Relaxed crystal structures

Co2Sc2O3Se2 (Immm), relaxed in r2SCAN:
{"group": "Immm", "cell": {"a": 3.717, "b": 3.96, "c": 19.033}, "sites": [["Co", "2a", 0, 0, 0], ["Co", "2c", 0.5, 0.5, 0], ["Sc", "4i", 0, 0, 0.2966], ["O", "2b", 0, 0.5, 0.5], ["O", "4j", 0.5, 0, 0.2369], ["Se", "4j", 0.5, 0, 0.4024]]}

La2Co2O3Te2 (I4/mmm), relaxed in r2SCAN:
{"group": "I4/mmm", "cell": {"a": 4.132, "c": 20.103}, "sites": [["La", "4e", 0, 0, 0.1902], ["Co", "4c", 0, 0.5, 0], ["O", "2a", 0, 0, 0], ["O", "4d", 0, 0.5, 0.25], ["Te", "4e", 0, 0, 0.4042]]}

Ac2Co2O3Se2 (I4/mmm), relaxed in r2SCAN:
{"group": "I4/mmm", "cell": {"a": 4.138, "c": 18.974}, "sites": [["Ac", "4e", 0, 0, 0.1805], ["Co", "4c", 0, 0.5, 0], ["O", "2a", 0, 0, 0], ["O", "4d", 0, 0.5, 0.25], ["Se", "4e", 0, 0, 0.4101]]}

Co2Sc2O3S2 (Imm2), relaxed in r2SCAN:
{"group": "Imm2", "cell": {"a": 3.643, "b": 18.011, "c": 3.973}, "sites": [["Co", "2a", 0, 0, 0], ["Co", "2b", 0, 0.5, 0.0252], ["Sc", "4d", 0, 0.1998, 0.9805], ["O", "2a", 0, 0, 0.4892], ["O", "4d", 0, 0.2342, 0.4805], ["S", "4d", 0, 0.4048, 0.4874]]}
